Relaxed structures from a DFT study of SiF adsorbed on Ru(0001)

They can include metastable forms and reference structures, such as a clean host or a free molecule. Learned potentials proposed many of the starting structures, and made any amorphous part.

A slab (FRu64Si), relaxed in rev-vdW-DF2 with the first 32 atoms held:
66
Lattice="10.8425 0 0 -5.4212 9.3898 0 0 0 22.5" pbc="T T F"
Ru 0 1.565 6
Ru 2.711 1.565 6
Ru 5.421 1.565 6
Ru 8.132 1.565 6
Ru -1.355 3.912 6
Ru 1.355 3.912 6
Ru 4.066 3.912 6
Ru 6.777 3.912 6
Ru -2.711 6.26 6
Ru 0 6.26 6
Ru 2.711 6.26 6
Ru 5.421 6.26 6
Ru -4.066 8.607 6
Ru -1.355 8.607 6
Ru 1.355 8.607 6
Ru 4.066 8.607 6
Ru 1.355 0.783 8.138
Ru 4.066 0.783 8.138
Ru 6.777 0.783 8.138
Ru 9.487 0.783 8.138
Ru 0 3.13 8.138
Ru 2.711 3.13 8.138
Ru 5.421 3.13 8.138
Ru 8.132 3.13 8.138
Ru -1.355 5.477 8.138
Ru 1.355 5.477 8.138
Ru 4.066 5.477 8.138
Ru 6.777 5.477 8.138
Ru -2.711 7.825 8.138
Ru 0 7.825 8.138
Ru 2.711 7.825 8.138
Ru 5.421 7.825 8.138
Ru 0.007 1.57 10.261
Ru 2.719 1.563 10.27
Ru 5.427 1.565 10.258
Ru 8.138 1.562 10.28
Ru -1.345 3.908 10.26
Ru 1.37 3.912 10.278
Ru 4.063 3.914 10.279
Ru 6.779 3.907 10.258
Ru 2.718 6.248 10.278
Ru -2.705 6.255 10.27
Ru 0.007 6.256 10.267
Ru 5.427 6.254 10.27
Ru -4.062 8.605 10.268
Ru -1.348 8.605 10.27
Ru 1.365 8.601 10.26
Ru 4.065 8.6 10.261
Ru 1.353 0.781 12.331
Ru 4.073 0.783 12.333
Ru 0.019 3.138 12.334
Ru 2.713 3.119 12.335
Ru 5.41 3.136 12.333
Ru -1.353 5.475 12.332
Ru 1.353 5.479 12.333
Ru 4.077 5.481 12.335
Ru 6.78 5.471 12.333
Ru -2.71 7.825 12.327
Ru 0.003 7.824 12.332
Ru 2.713 7.804 12.334
Ru 5.421 7.827 12.331
Ru 6.703 0.737 12.379
Ru 9.565 0.737 12.376
Ru 8.135 3.216 12.378
Si 8.134 1.564 14.064
F 8.139 1.564 15.668

A slab (FRu64Si), relaxed in rev-vdW-DF2 with the first 32 atoms held:
66
Lattice="10.8425 0 0 -5.4212 9.3898 0 0 0 22.5" pbc="T T F"
Ru 0 1.565 6
Ru 2.711 1.565 6
Ru 5.421 1.565 6
Ru 8.132 1.565 6
Ru -1.355 3.912 6
Ru 1.355 3.912 6
Ru 4.066 3.912 6
Ru 6.777 3.912 6
Ru -2.711 6.26 6
Ru 0 6.26 6
Ru 2.711 6.26 6
Ru 5.421 6.26 6
Ru -4.066 8.607 6
Ru -1.355 8.607 6
Ru 1.355 8.607 6
Ru 4.066 8.607 6
Ru 1.355 0.783 8.138
Ru 4.066 0.783 8.138
Ru 6.777 0.783 8.138
Ru 9.487 0.783 8.138
Ru 0 3.13 8.138
Ru 2.711 3.13 8.138
Ru 5.421 3.13 8.138
Ru 8.132 3.13 8.138
Ru -1.355 5.477 8.138
Ru 1.355 5.477 8.138
Ru 4.066 5.477 8.138
Ru 6.777 5.477 8.138
Ru -2.711 7.825 8.138
Ru 0 7.825 8.138
Ru 2.711 7.825 8.138
Ru 5.421 7.825 8.138
Ru 0.005 1.551 10.241
Ru -2.715 6.262 10.239
Ru 2.725 6.263 10.241
Ru 2.716 1.558 10.27
Ru 5.426 1.562 10.269
Ru 8.14 1.561 10.271
Ru -1.349 3.909 10.267
Ru 1.358 3.911 10.266
Ru 4.074 3.911 10.27
Ru 6.782 3.91 10.272
Ru 0.007 6.256 10.267
Ru 5.428 6.256 10.275
Ru -4.059 8.603 10.275
Ru -1.351 8.604 10.271
Ru 1.363 8.603 10.271
Ru 4.073 8.603 10.273
Ru 1.364 0.784 12.328
Ru 4.065 0.782 12.332
Ru 6.778 0.782 12.33
Ru 9.484 0.779 12.329
Ru 2.722 3.123 12.336
Ru 5.421 3.131 12.332
Ru 8.124 3.123 12.339
Ru 4.069 5.469 12.328
Ru 6.777 5.469 12.329
Ru -2.703 7.829 12.329
Ru 0.002 7.835 12.339
Ru 2.712 7.829 12.329
Ru 5.424 7.824 12.332
Ru 0.007 3.081 12.38
Ru -1.395 5.501 12.376
Ru 1.401 5.496 12.379
Si -0.002 4.695 14.114
F -0.004 4.699 15.716
